Relaxed structures: P63/mmc PtSn(10-10) on P-31m Ta2N(10-10)

5 cells of PtSn(10-10) on 4 of Ta2N(10-10), with [0001] along [1-210]; the film is strained by −3.4% and −4.6% in the plane and +5.0% along its normal. The learned potential PET-MAD placed the film on the substrate, for up to three pairs of terminations. DFT then relaxed up to 6 Å on each side of the interface, with the rest of the substrate held and the rest of the film rigid, and the same atoms of each slab alone.

The interface (36 N, 40 Pt, 40 Sn and 72 Ta atoms), relaxed in r2SCAN+rVV10:
188
Lattice="0 5.2791 0 -19.6928 0 0 0 0 40.96" pbc="T T F"
N -17.234 2.641 6.731
N -12.31 2.641 6.731
N -7.387 2.641 6.731
N -2.464 2.641 6.731
Ta -16.203 0.927 6.885
Ta -11.28 0.927 6.885
Ta -6.357 0.927 6.885
Ta -1.434 0.927 6.885
Ta -18.269 4.347 6.877
Ta -13.346 4.347 6.877
Ta -8.423 4.347 6.877
Ta -3.5 4.347 6.877
N -14.77 0.001 8.19
N -9.847 0.001 8.19
N -4.923 0.001 8.19
N 0 0.001 8.19
Ta -18.484 1.736 8.261
Ta -13.561 1.736 8.261
Ta -8.638 1.736 8.261
Ta -3.714 1.736 8.261
Ta -15.979 3.539 8.257
Ta -11.055 3.539 8.257
Ta -6.132 3.539 8.257
Ta -1.209 3.539 8.257
Ta -15.988 0.862 9.79
Ta -11.064 0.862 9.79
Ta -6.141 0.862 9.79
Ta -1.218 0.862 9.79
N -17.231 2.643 9.784
N -12.307 2.643 9.784
N -7.384 2.643 9.784
N -2.461 2.643 9.784
Ta -18.484 4.417 9.79
Ta -13.561 4.417 9.79
Ta -8.638 4.417 9.79
Ta -3.715 4.417 9.79
Ta -18.473 1.767 11.317
Ta -13.549 1.767 11.317
Ta -8.626 1.767 11.317
Ta -3.703 1.767 11.317
Ta -15.99 3.51 11.315
Ta -11.067 3.51 11.315
Ta -6.143 3.51 11.315
Ta -1.22 3.51 11.315
N -17.231 5.278 11.313
N -12.308 5.278 11.313
N -7.385 5.278 11.313
N -2.461 5.278 11.313
Ta -15.982 0.88 12.838
Ta -11.059 0.88 12.838
Ta -6.136 0.88 12.838
Ta -1.213 0.88 12.838
N -14.77 2.64 12.838
N -9.846 2.64 12.838
N -4.923 2.64 12.838
N 0 2.64 12.838
Ta -18.48 4.399 12.838
Ta -13.557 4.399 12.838
Ta -8.634 4.399 12.838
Ta -3.71 4.399 12.838
Ta -8.626 1.758 14.341
Ta -3.701 1.763 14.347
N -17.24 0.003 14.373
N -2.461 0.001 14.364
Ta -18.47 1.767 14.355
Ta -13.551 1.764 14.357
Ta -15.992 3.524 14.36
Ta -11.065 3.514 14.363
Ta -6.131 3.516 14.365
Ta -1.211 3.528 14.359
N -12.313 5.277 14.366
N -7.379 5.274 14.358
Ta -15.971 0.888 15.869
Ta -11.06 0.875 15.879
Ta -6.151 0.861 15.901
Ta -1.212 0.883 15.875
N -17.241 2.643 15.885
N -12.308 2.647 15.886
N -7.365 2.642 15.869
N -2.463 2.652 15.873
Ta -18.479 4.418 15.915
Ta -13.554 4.412 15.908
Ta -8.634 4.389 15.862
Ta -3.72 4.41 15.874
Ta -18.543 1.763 17.403
Ta -13.589 1.785 17.403
Ta -8.665 1.762 17.363
Ta -3.786 1.783 17.381
Ta -15.941 3.521 17.408
Ta -6.106 3.523 17.441
Ta -1.177 3.521 17.41
N -14.733 0.012 17.508
N -9.819 0.004 17.457
N -4.944 0.009 17.472
Ta -11.038 3.527 17.453
N -19.684 5.269 17.546
N -17.258 2.619 18.731
N -2.505 2.683 18.728
Ta -16.216 0.841 18.822
Ta -1.476 0.868 18.818
N -12.367 2.628 18.782
N -7.458 2.593 18.759
Ta -8.459 4.36 18.816
Ta -11.151 0.918 18.858
Ta -6.285 0.934 18.943
Ta -3.571 4.426 18.862
Ta -18.303 4.382 19.02
Ta -13.303 4.442 19.001
Sn -15.56 3.301 20.42
Pt -10.502 3.866 20.398
Pt -5.631 3.988 20.53
Sn -3.98 1.875 20.558
Sn -19.584 2.284 20.642
Pt -14.797 0.798 20.989
Sn -12.369 1.616 21.255
Sn -8.085 2.808 21.285
Pt -1.889 0.624 21.445
Pt -17.585 0.795 21.523
Pt -9.851 0.938 21.72
Pt -6.171 1.044 21.783
Pt -2.098 3.34 21.892
Pt -17.668 3.487 21.921
Pt -13.451 3.845 21.963
Sn -4.098 4.829 22.995
Sn -19.68 4.846 23.074
Sn -15.718 4.843 23.236
Sn -7.939 4.946 23.197
Sn -11.368 4.659 23.263
Sn -17.718 2.093 24.159
Sn -1.974 2.101 24.19
Sn -9.828 2.157 24.183
Sn -5.909 2.165 24.197
Sn -13.77 2.271 24.215
Pt -3.956 3.519 25.448
Pt -19.688 0.841 25.539
Pt -11.835 0.865 25.512
Pt -19.689 3.484 25.519
Pt -7.849 3.523 25.51
Pt -15.719 0.88 25.553
Pt -7.875 0.886 25.633
Pt -3.923 0.867 25.578
Pt -15.779 3.505 25.6
Pt -11.776 3.496 25.65
Sn -17.716 4.825 26.891
Sn -13.777 4.825 26.891
Sn -9.839 4.825 26.891
Sn -5.9 4.825 26.891
Sn -1.962 4.825 26.891
Sn -19.686 2.186 27.958
Sn -15.747 2.186 27.958
Sn -11.808 2.186 27.958
Sn -7.87 2.186 27.958
Sn -3.931 2.186 27.958
Pt -17.718 0.865 29.29
Pt -13.78 0.865 29.29
Pt -9.841 0.865 29.29
Pt -5.902 0.865 29.29
Pt -1.964 0.865 29.29
Pt -17.718 3.506 29.293
Pt -13.779 3.506 29.293
Pt -9.84 3.506 29.293
Pt -5.902 3.506 29.293
Pt -1.963 3.506 29.293
Sn -19.686 4.828 30.62
Sn -15.747 4.828 30.62
Sn -11.809 4.828 30.62
Sn -7.87 4.828 30.62
Sn -3.931 4.828 30.62
Sn -17.716 2.185 31.674
Sn -13.778 2.185 31.674
Sn -9.839 2.185 31.674
Sn -5.901 2.185 31.674
Sn -1.962 2.185 31.674
Pt -19.687 0.889 32.978
Pt -15.749 0.889 32.978
Pt -11.81 0.889 32.978
Pt -7.872 0.889 32.978
Pt -3.933 0.889 32.978
Pt -19.686 3.494 32.972
Pt -15.748 3.494 32.972
Pt -11.809 3.494 32.972
Pt -7.871 3.494 32.972
Pt -3.932 3.494 32.972
Sn -17.715 4.826 34.271
Sn -13.776 4.826 34.271
Sn -9.838 4.826 34.271
Sn -5.899 4.826 34.271
Sn -1.96 4.826 34.271

The strained slab of P63/mmc PtSn(10-10) alone (40 Pt and 40 Sn atoms), relaxed in r2SCAN+rVV10:
80
Lattice="0 5.2791 0 -19.6928 0 0 0 0 26.88" pbc="T T F"
Sn -19.687 2.215 6.567
Sn -15.748 2.205 6.564
Sn -11.81 2.217 6.565
Sn -7.871 2.206 6.565
Sn -3.933 2.211 6.562
Pt -17.719 0.877 7.876
Pt -13.778 0.876 7.875
Pt -9.843 0.876 7.875
Pt -5.9 0.877 7.877
Pt -1.965 0.876 7.874
Pt -17.715 3.548 7.874
Pt -13.783 3.547 7.874
Pt -9.839 3.547 7.873
Pt -5.903 3.548 7.874
Pt -1.966 3.547 7.873
Sn -19.688 4.849 9.168
Sn -11.81 4.848 9.168
Sn -3.933 4.85 9.17
Sn -15.749 4.852 9.169
Sn -7.872 4.851 9.169
Sn -17.718 2.213 10.213
Sn -13.779 2.212 10.213
Sn -9.841 2.212 10.213
Sn -5.902 2.213 10.214
Sn -1.963 2.211 10.213
Pt -19.687 0.891 11.554
Pt -15.749 0.892 11.554
Pt -11.81 0.891 11.554
Pt -7.871 0.891 11.555
Pt -3.933 0.891 11.555
Pt -19.688 3.53 11.557
Pt -15.748 3.53 11.557
Pt -11.81 3.53 11.557
Pt -7.872 3.53 11.557
Pt -3.932 3.53 11.557
Sn -17.718 4.85 12.909
Sn -13.779 4.85 12.909
Sn -9.841 4.85 12.909
Sn -5.902 4.85 12.909
Sn -1.963 4.85 12.909
Sn -19.688 2.211 13.976
Sn -15.749 2.211 13.976
Sn -11.81 2.211 13.976
Sn -7.872 2.211 13.976
Sn -3.933 2.211 13.976
Pt -17.72 0.89 15.307
Pt -13.781 0.89 15.307
Pt -9.843 0.89 15.307
Pt -5.904 0.89 15.307
Pt -1.966 0.89 15.307
Pt -17.72 3.531 15.311
Pt -13.781 3.531 15.311
Pt -9.842 3.531 15.311
Pt -5.904 3.531 15.311
Pt -1.965 3.531 15.311
Sn -19.688 4.853 16.638
Sn -15.749 4.853 16.638
Sn -11.811 4.853 16.638
Sn -7.872 4.853 16.638
Sn -3.933 4.853 16.638
Sn -17.718 2.21 17.692
Sn -13.78 2.21 17.692
Sn -9.841 2.21 17.692
Sn -5.903 2.21 17.692
Sn -1.964 2.21 17.692
Pt -19.689 0.914 18.995
Pt -15.751 0.914 18.995
Pt -11.812 0.914 18.995
Pt -7.874 0.914 18.995
Pt -3.935 0.914 18.995
Pt -19.688 3.519 18.989
Pt -15.75 3.519 18.989
Pt -11.811 3.519 18.989
Pt -7.873 3.519 18.989
Pt -3.934 3.519 18.989
Sn -17.717 4.851 20.288
Sn -13.778 4.851 20.288
Sn -9.84 4.851 20.288
Sn -5.901 4.851 20.288
Sn -1.962 4.851 20.288
